Relaxed surfaces of Ti3C2 (P-3m1)

Miller indices refer to the conventional cell with roughly a = 3.1 Å, c = 7.2 Å. A slab's termination, or an adsorbate's site, needn't be the most stable one. Unless it was free, the lattice is the bulk crystal's, which may come from another functional.

A (0001) slab (4 C and 6 Ti atoms), relaxed in r2SCAN:
10
Lattice="3.0884 0 0 -1.5442 2.6747 0 0 0 26.695" pbc="T T F"
Ti 1.544 0.892 7.369
C 0 1.783 8.373
Ti 0 0 9.705
C 1.544 0.892 10.982
Ti 0 1.783 12.037
Ti 1.544 0.892 14.658
C 0 1.783 15.713
Ti 0 0 16.99
C 1.544 0.892 18.322
Ti 0 1.783 19.326

A (10-12) slab (12 C and 18 Ti atoms), relaxed in r2SCAN:
30
Lattice="3.0884 0 0 0 9.0548 0 0 0 25.5973" pbc="T T F"
C 1.544 4.314 7.345
C 1.544 7.407 7.386
Ti 0 2.979 7.472
Ti 0 5.862 7.526
Ti 0 8.731 7.565
C 0 2.756 9.519
Ti 1.544 7.278 9.541
Ti 1.544 1.389 9.598
Ti 1.544 4.325 9.587
C 0 5.861 9.614
C 1.544 1.167 11.666
Ti 0 2.742 11.722
Ti 0 5.687 11.678
C 1.544 4.302 11.771
Ti 0 8.848 11.765
Ti 1.544 4.095 13.832
C 0 8.641 13.826
Ti 1.544 1.146 13.876
C 0 2.721 13.932
Ti 1.544 7.257 13.919
Ti 0 2.5 15.999
C 1.544 7.083 15.983
Ti 0 8.619 16.01
C 1.544 1.133 16.078
Ti 0 5.665 16.056
Ti 1.544 4.213 18.032
Ti 1.544 0.91 18.125
Ti 1.544 7.082 18.071
C 0 5.537 18.212
C 0 8.63 18.252

A (10-13) slab (12 C and 18 Ti atoms), relaxed in r2SCAN:
30
Lattice="3.0884 0 0 1.5442 10.8517 0 0 0 24.7698" pbc="T T F"
Ti 3.088 2.088 7.38
C 1.544 3.384 7.509
Ti 3.088 4.892 8.008
C 1.544 6.424 8.165
Ti 3.088 7.704 8.569
Ti 1.544 0.021 9.166
C 3.088 1.391 9.31
Ti 1.544 2.943 9.714
C 3.088 4.451 10.041
Ti 1.544 5.853 10.256
Ti 1.544 8.924 10.933
C 3.088 10.299 11.129
Ti 3.088 0.972 11.493
C 1.544 2.492 11.852
Ti 3.088 3.869 12.025
Ti 3.088 6.932 12.745
C 1.544 8.309 12.918
Ti 3.088 9.828 13.277
C 3.088 0.502 13.641
Ti 1.544 1.877 13.837
Ti 1.544 4.948 14.514
C 3.088 6.349 14.729
Ti 1.544 7.857 15.056
C 3.088 9.409 15.46
Ti 1.544 10.779 15.604
Ti 3.088 3.097 16.201
C 1.544 4.376 16.605
Ti 3.088 5.908 16.762
C 1.544 7.417 17.26
Ti 3.088 8.713 17.39
